Relaxed structures: I4/mmm Bi2O2Se(112) on P42/m La2Pd2O5(100)

1 cell of Bi2O2Se(112) on 1 of La2Pd2O5(100), with [1-10] along [001]; the film is strained by +2.1% and −0.3% in the plane and −0.5% along its normal. The learned potential PET-MAD placed the film on the substrate, for up to three pairs of terminations. DFT then relaxed up to 6 Å on each side of the interface, with the rest of the substrate held and the rest of the film rigid, and the same atoms of each slab alone.

The interface (18 Bi, 16 La, 58 O, 16 Pd and 9 Se atoms), relaxed in r2SCAN+rVV10:
117
Lattice="5.6108 0 0 0 6.6778 0 0 0 61.44" pbc="T T F"
O 4.082 0.408 6.636
La 5.45 1.923 7.341
O 4.24 3.913 7.91
O 1.417 3.99 7.86
La 2.979 5.958 8.166
Pd 2.761 2.702 8.627
O 1.38 1.311 9.156
Pd 0.048 4.626 9.194
O 4.141 1.349 9.283
O 4.185 5.35 10.427
Pd 5.609 2.057 10.505
O 1.47 5.348 10.464
Pd 2.825 3.996 11.118
La 2.797 0.708 11.412
O 1.382 2.719 11.837
O 4.261 2.724 11.856
La 0 4.918 12.459
O 1.403 0 13.172
O 4.208 0 13.172
La 0 1.76 13.885
O 1.36 3.973 14.511
O 4.251 3.973 14.511
La 2.805 5.965 14.932
Pd 2.805 2.705 15.237
O 1.445 1.339 15.877
O 4.165 1.339 15.877
Pd 0 4.614 15.877
Pd 0 2.064 17.145
O 1.445 5.339 17.145
O 4.165 5.339 17.145
Pd 2.805 3.973 17.786
La 2.805 0.713 18.09
O 1.36 2.705 18.512
O 4.251 2.705 18.512
La 0 4.918 19.137
O 1.403 0 19.85
O 4.208 0 19.85
La 0 1.76 20.563
O 1.36 3.973 21.189
O 4.251 3.973 21.189
La 2.805 5.965 21.61
Pd 2.805 2.705 21.915
O 1.445 1.339 22.555
O 4.165 1.339 22.555
Pd 0 4.614 22.555
Pd 0 2.064 23.823
O 1.445 5.339 23.823
O 4.165 5.339 23.823
Pd 2.805 3.973 24.464
La 2.805 0.713 24.768
O 1.36 2.705 25.189
O 4.251 2.705 25.189
La 0 4.918 25.815
O 1.403 0 26.528
O 4.208 0 26.528
La 0 1.76 27.241
O 1.34 3.964 27.865
O 4.238 3.966 27.862
La 2.802 5.938 28.272
Pd 2.796 2.7 28.586
O 4.161 1.339 29.229
Pd 5.598 4.637 29.233
O 1.448 1.335 29.259
Pd 5.595 2.078 30.511
O 1.408 5.365 30.471
O 4.204 5.395 30.549
Pd 2.807 4.018 31.082
La 2.792 0.735 31.346
O 1.385 2.752 31.828
O 4.202 2.751 31.825
La 0.06 4.712 32.581
O 2.094 6.086 33.042
Bi 2.639 2.426 34.364
Se 5.088 0.693 34.528
O 3.936 4.125 34.579
O 1.138 4.037 34.706
Bi 2.559 5.801 35.132
Bi 5.368 3.631 36.486
Se 2.443 2.019 37.095
O 1.041 5.273 37.205
O 3.944 5.25 37.205
Bi 5.285 0.242 37.827
Bi 2.5 4.763 38.894
Se 5.284 3.106 39.638
O 1.078 6.45 39.632
O 3.883 6.45 39.631
Bi 2.483 1.482 40.365
Bi 5.287 5.869 41.382
O 1.078 0.894 42.125
O 3.883 0.894 42.126
Se 2.478 4.228 42.132
Bi 5.289 2.604 42.859
Bi 2.482 0.313 43.875
O 1.078 2.016 44.619
O 3.883 2.016 44.619
Se 5.284 5.35 44.625
Bi 2.483 3.726 45.353
Bi 5.287 1.435 46.369
O 1.078 3.138 47.112
O 3.883 3.138 47.113
Se 2.478 6.472 47.119
Bi 5.289 4.848 47.847
Bi 2.482 2.557 48.863
Se 5.284 0.916 49.613
O 1.078 4.26 49.607
O 3.883 4.26 49.606
Bi 2.483 5.97 50.34
Bi 5.288 3.724 51.415
Se 2.48 2.04 52.128
O 1.113 5.359 52.112
O 3.851 5.361 52.111
Bi 5.29 0.481 52.964
Bi 2.484 4.996 53.852
Se 5.285 3.052 54.479
O 1.162 6.633 54.515
O 3.805 6.633 54.514
Bi 2.484 1.658 54.835

The strained slab of I4/mmm Bi2O2Se(112) alone (18 Bi, 18 O and 9 Se atoms), relaxed in r2SCAN+rVV10:
45
Lattice="5.6108 0 0 0 6.6778 0 0 0 33.6" pbc="T T F"
Bi 2.454 2.37 6.568
Se 5.256 0.955 6.929
O 1.132 4.064 6.896
O 3.774 4.064 6.895
Bi 2.453 5.708 7.565
Bi 5.259 3.556 8.443
Se 2.451 1.963 9.272
O 1.087 5.346 9.296
O 3.817 5.345 9.297
Bi 5.258 0.306 9.955
Bi 2.452 4.791 11.101
Se 5.253 3.093 11.811
O 1.048 6.437 11.805
O 3.853 6.437 11.805
Bi 2.453 1.469 12.539
Bi 5.257 5.857 13.555
O 1.048 0.881 14.298
O 3.853 0.882 14.299
Se 2.448 4.215 14.305
Bi 5.258 2.591 15.032
Bi 2.452 0.301 16.049
O 1.048 2.004 16.792
O 3.853 2.004 16.792
Se 5.253 5.337 16.799
Bi 2.453 3.714 17.526
Bi 5.257 1.423 18.542
O 1.048 3.126 19.286
O 3.853 3.126 19.286
Se 2.448 6.459 19.292
Bi 5.258 4.836 20.02
Bi 2.452 2.545 21.036
Se 5.253 0.904 21.786
O 1.048 4.248 21.78
O 3.853 4.248 21.779
Bi 2.453 5.958 22.514
Bi 5.258 3.712 23.588
Se 2.449 2.027 24.301
O 1.083 5.347 24.285
O 3.82 5.349 24.284
Bi 5.259 0.468 25.137
Bi 2.453 4.984 26.025
Se 5.255 3.039 26.652
O 1.131 6.621 26.688
O 3.775 6.621 26.687
Bi 2.454 1.646 27.008
